Relaxed surfaces of Sn3Ga4O12 (C2/m)

Miller indices refer to the conventional cell with roughly a = 14.2 Å, b = 3.1 Å, c = 10.7 Å, beta = 108.6°. A slab's termination, or an adsorbate's site, needn't be the most stable one. Unless it was free, the lattice is the bulk crystal's, which may come from another functional.

A (201) slab (8 Ga, 24 O and 6 Sn atoms), relaxed in r2SCAN:
38
Lattice="3.1279 0 0 -1.564 14.5928 0 0 0 24.7996" pbc="T T F"
O 1.564 13.782 7.153
O 1.564 7.243 7.813
Ga 0 13.843 7.975
O 0 9.799 8.639
Sn 0 7.726 8.893
Ga 1.564 10.907 8.99
O 0 12.224 9.091
O 1.564 0.69 9.257
O 0 5.645 9.695
O 0 3.096 9.978
Sn 1.564 4.426 10.093
O 1.564 8.042 10.362
Sn 0 0.999 10.551
O 1.564 10.997 10.928
O 1.564 13.607 11.024
Ga 0 12.491 11.091
Ga 1.564 9.299 11.661
O 1.564 1.504 11.796
O 1.564 4.659 12.112
O 0 9.131 12.687
O 0 12.286 13.004
Ga 0 4.491 13.138
Ga 1.564 1.299 13.709
O 0 0.182 13.775
O 0 2.792 13.871
Sn 1.564 12.79 14.248
O 0 5.747 14.438
Sn 0 9.363 14.707
O 1.564 10.694 14.821
O 1.564 8.144 15.104
O 0 13.099 15.543
O 1.564 1.565 15.708
Ga 0 2.883 15.81
Sn 1.564 6.064 15.907
O 1.564 3.99 16.16
Ga 0 14.539 16.824
O 0 6.546 16.987
O 0 0.008 17.647

A (201) slab with H added as an adsorbate (16 Ga, 1 H, 48 O and 12 Sn atoms), relaxed in r2SCAN with the first 54 atoms held:
77
Lattice="6.2559 0 0 -1.564 14.5928 0 0 0 24.7996" pbc="T T F"
O 1.564 13.782 5.903
O 4.692 13.782 5.903
O 1.564 7.243 6.563
O 4.692 7.243 6.563
Ga 0 13.843 6.725
Ga 3.128 13.843 6.725
O 0 9.799 7.389
O 3.128 9.799 7.389
Sn 0 7.726 7.643
Sn 3.128 7.726 7.643
Ga 1.564 10.907 7.74
Ga 4.692 10.907 7.74
O 0 12.224 7.841
O 3.128 12.224 7.841
O 1.564 0.69 8.007
O 4.692 0.69 8.007
O 0 5.645 8.445
O 3.128 5.645 8.445
O 0 3.096 8.728
O 3.128 3.096 8.728
Sn 1.564 4.426 8.843
Sn 4.692 4.426 8.843
O 1.564 8.042 9.112
O 4.692 8.042 9.112
Sn 0 0.999 9.301
Sn 3.128 0.999 9.301
O 1.564 10.997 9.678
O 4.692 10.997 9.678
Ga 0 12.491 9.841
Ga 3.128 12.491 9.841
O 1.564 13.607 9.774
O 4.692 13.607 9.774
Ga 1.564 9.299 10.411
Ga 4.692 9.299 10.411
O 1.564 1.504 10.546
O 4.692 1.504 10.546
O 1.564 4.659 10.862
O 4.692 4.659 10.862
O 0 9.131 11.437
O 3.128 9.131 11.437
O 0 12.286 11.754
O 3.128 12.286 11.754
Ga 0 4.491 11.888
Ga 3.128 4.491 11.888
O 0 0.182 12.525
O 3.128 0.182 12.525
Ga 1.564 1.299 12.459
Ga 4.692 1.299 12.459
O 0 2.792 12.621
O 3.128 2.792 12.621
Sn 1.564 12.79 12.998
Sn 4.692 12.79 12.998
O 0 5.747 13.188
O 3.128 5.747 13.188
Sn 0 9.399 13.457
Sn 3.128 9.399 13.457
O 1.564 10.752 13.613
O 4.692 10.752 13.612
O 1.564 8.167 13.86
O 4.692 8.167 13.859
O 0.006 13.143 14.335
O 3.122 13.144 14.335
O 1.581 1.578 14.505
O 4.675 1.578 14.504
Ga 0 2.995 14.54
Ga 3.127 2.993 14.535
Sn 1.564 6.139 14.634
Sn 4.692 6.139 14.634
O 1.564 4.024 14.916
O 4.692 4.024 14.916
Ga -0.095 14.588 15.488
Ga 3.222 14.589 15.488
O 0 6.532 15.753
O 3.128 6.532 15.753
O 3.128 0.001 16.43
O 4.691 14.584 16.5
H 1.563 14.207 17.312

A (201) slab with H added as an adsorbate (16 Ga, 1 H, 48 O and 12 Sn atoms), relaxed in r2SCAN with the first 54 atoms held:
77
Lattice="6.2559 0 0 -1.564 14.5928 0 0 0 24.7996" pbc="T T F"
O 1.564 13.782 5.903
O 4.692 13.782 5.903
O 1.564 7.243 6.563
O 4.692 7.243 6.563
Ga 0 13.843 6.725
Ga 3.128 13.843 6.725
O 0 9.799 7.389
O 3.128 9.799 7.389
Sn 0 7.726 7.643
Sn 3.128 7.726 7.643
Ga 1.564 10.907 7.74
Ga 4.692 10.907 7.74
O 0 12.224 7.841
O 3.128 12.224 7.841
O 1.564 0.69 8.007
O 4.692 0.69 8.007
O 0 5.645 8.445
O 3.128 5.645 8.445
O 0 3.096 8.728
O 3.128 3.096 8.728
Sn 1.564 4.426 8.843
Sn 4.692 4.426 8.843
O 1.564 8.042 9.112
O 4.692 8.042 9.112
Sn 0 0.999 9.301
Sn 3.128 0.999 9.301
O 1.564 10.997 9.678
O 4.692 10.997 9.678
Ga 0 12.491 9.841
Ga 3.128 12.491 9.841
O 1.564 13.607 9.774
O 4.692 13.607 9.774
Ga 1.564 9.299 10.411
Ga 4.692 9.299 10.411
O 1.564 1.504 10.546
O 4.692 1.504 10.546
O 1.564 4.659 10.862
O 4.692 4.659 10.862
O 0 9.131 11.437
O 3.128 9.131 11.437
O 0 12.286 11.754
O 3.128 12.286 11.754
Ga 0 4.491 11.888
Ga 3.128 4.491 11.888
O 0 0.182 12.525
O 3.128 0.182 12.525
Ga 1.564 1.299 12.459
Ga 4.692 1.299 12.459
O 0 2.792 12.621
O 3.128 2.792 12.621
Sn 1.564 12.79 12.998
Sn 4.692 12.79 12.998
O 0 5.747 13.188
O 3.128 5.747 13.188
Sn 0 9.352 13.458
Sn 3.127 9.412 13.467
O 4.723 10.764 13.645
O 1.53 10.766 13.65
O 1.577 8.165 13.858
O 4.677 8.165 13.857
O 3.128 13.149 14.31
O 1.563 1.581 14.491
O 4.69 1.581 14.473
Ga -0.009 2.959 14.542
Ga 3.137 2.962 14.541
O -0.001 13.1 14.481
Sn 1.566 6.108 14.644
Sn 4.689 6.114 14.644
O 1.563 4.01 14.914
O 4.693 4.019 14.917
H 0.002 12.347 15.096
Ga 4.69 0.001 15.576
O 0 6.55 15.741
Ga 1.562 0.211 15.785
O 3.127 6.526 15.754
O 1.59 14.58 16.483
O 4.662 14.59 16.486

A (201) slab (16 Ga, 48 O and 12 Sn atoms), relaxed in HSE06+D4 with the first 54 atoms held:
76
Lattice="6.2559 0 0 -1.564 14.5928 0 0 0 24.7996" pbc="T T F"
O 1.564 13.782 5.903
O 4.692 13.782 5.903
O 1.564 7.243 6.563
O 4.692 7.243 6.563
Ga 0 13.843 6.725
Ga 3.128 13.843 6.725
O 0 9.799 7.389
O 3.128 9.799 7.389
Sn 0 7.726 7.643
Sn 3.128 7.726 7.643
Ga 1.564 10.907 7.74
Ga 4.692 10.907 7.74
O 0 12.224 7.841
O 3.128 12.224 7.841
O 1.564 0.69 8.007
O 4.692 0.69 8.007
O 0 5.645 8.445
O 3.128 5.645 8.445
O 0 3.096 8.728
O 3.128 3.096 8.728
Sn 1.564 4.426 8.843
Sn 4.692 4.426 8.843
O 1.564 8.042 9.112
O 4.692 8.042 9.112
Sn 0 0.999 9.301
Sn 3.128 0.999 9.301
O 1.564 10.997 9.678
O 4.692 10.997 9.678
Ga 0 12.491 9.841
Ga 3.128 12.491 9.841
O 1.564 13.607 9.774
O 4.692 13.607 9.774
Ga 1.564 9.299 10.411
Ga 4.692 9.299 10.411
O 1.564 1.504 10.546
O 4.692 1.504 10.546
O 1.564 4.659 10.862
O 4.692 4.659 10.862
O 0 9.131 11.437
O 3.128 9.131 11.437
O 0 12.286 11.754
O 3.128 12.286 11.754
Ga 0 4.491 11.888
Ga 3.128 4.491 11.888
O 0 0.182 12.525
O 3.128 0.182 12.525
Ga 1.564 1.299 12.459
Ga 4.692 1.299 12.459
O 0 2.792 12.621
O 3.128 2.792 12.621
Sn 1.564 12.79 12.998
Sn 4.692 12.79 12.998
O 0 5.747 13.188
O 3.128 5.747 13.188
Sn 0 9.369 13.442
Sn 3.128 9.369 13.442
O 1.564 10.692 13.556
O 4.692 10.692 13.556
O 1.564 8.16 13.837
O 4.692 8.16 13.837
O 0 13.106 14.273
O 3.128 13.106 14.273
O 1.564 1.58 14.444
O 4.692 1.58 14.444
Ga 0 2.895 14.542
Ga 3.128 2.895 14.542
Sn 1.564 6.068 14.64
Sn 4.692 6.068 14.64
O 1.564 3.999 14.886
O 4.692 3.999 14.886
Ga 0 14.552 15.547
Ga 3.128 14.552 15.547
O 0 6.548 15.706
O 3.128 6.548 15.706
O 0 0.018 16.359
O 3.128 0.018 16.359

A (201) slab with H added as an adsorbate (16 Ga, 1 H, 48 O and 12 Sn atoms), relaxed in HSE06+D4 with the first 54 atoms held:
77
Lattice="6.2559 0 0 -1.564 14.5928 0 0 0 24.7996" pbc="T T F"
O 1.564 13.782 5.903
O 4.692 13.782 5.903
O 1.564 7.243 6.563
O 4.692 7.243 6.563
Ga 0 13.843 6.725
Ga 3.128 13.843 6.725
O 0 9.799 7.389
O 3.128 9.799 7.389
Sn 0 7.726 7.643
Sn 3.128 7.726 7.643
Ga 1.564 10.907 7.74
Ga 4.692 10.907 7.74
O 0 12.224 7.841
O 3.128 12.224 7.841
O 1.564 0.69 8.007
O 4.692 0.69 8.007
O 0 5.645 8.445
O 3.128 5.645 8.445
O 0 3.096 8.728
O 3.128 3.096 8.728
Sn 1.564 4.426 8.843
Sn 4.692 4.426 8.843
O 1.564 8.042 9.112
O 4.692 8.042 9.112
Sn 0 0.999 9.301
Sn 3.128 0.999 9.301
O 1.564 10.997 9.678
O 4.692 10.997 9.678
Ga 0 12.491 9.841
Ga 3.128 12.491 9.841
O 1.564 13.607 9.774
O 4.692 13.607 9.774
Ga 1.564 9.299 10.411
Ga 4.692 9.299 10.411
O 1.564 1.504 10.546
O 4.692 1.504 10.546
O 1.564 4.659 10.862
O 4.692 4.659 10.862
O 0 9.131 11.437
O 3.128 9.131 11.437
O 0 12.286 11.754
O 3.128 12.286 11.754
Ga 0 4.491 11.888
Ga 3.128 4.491 11.888
O 0 0.182 12.525
O 3.128 0.182 12.525
Ga 1.564 1.299 12.459
Ga 4.692 1.299 12.459
O 0 2.792 12.621
O 3.128 2.792 12.621
Sn 1.564 12.79 12.998
Sn 4.692 12.79 12.998
O 0 5.747 13.188
O 3.128 5.747 13.188
Sn 0 9.41 13.442
Sn 3.128 9.399 13.445
O 1.566 10.752 13.598
O 4.689 10.752 13.598
O 1.559 8.179 13.853
O 4.697 8.179 13.853
O 0.006 13.153 14.317
O 3.122 13.157 14.316
O 1.581 1.589 14.489
O 4.674 1.591 14.488
Ga 0 3.011 14.518
Ga 3.128 3.004 14.513
Sn 1.563 6.144 14.616
Sn 4.693 6.144 14.616
O 1.565 4.027 14.889
O 4.691 4.028 14.889
Ga 1.471 0.008 15.459
Ga 4.785 0.01 15.459
O 0 6.5 15.734
O 3.128 6.526 15.724
O 3.128 0.011 16.4
O 0 0.005 16.461
H 1.565 14.223 17.281
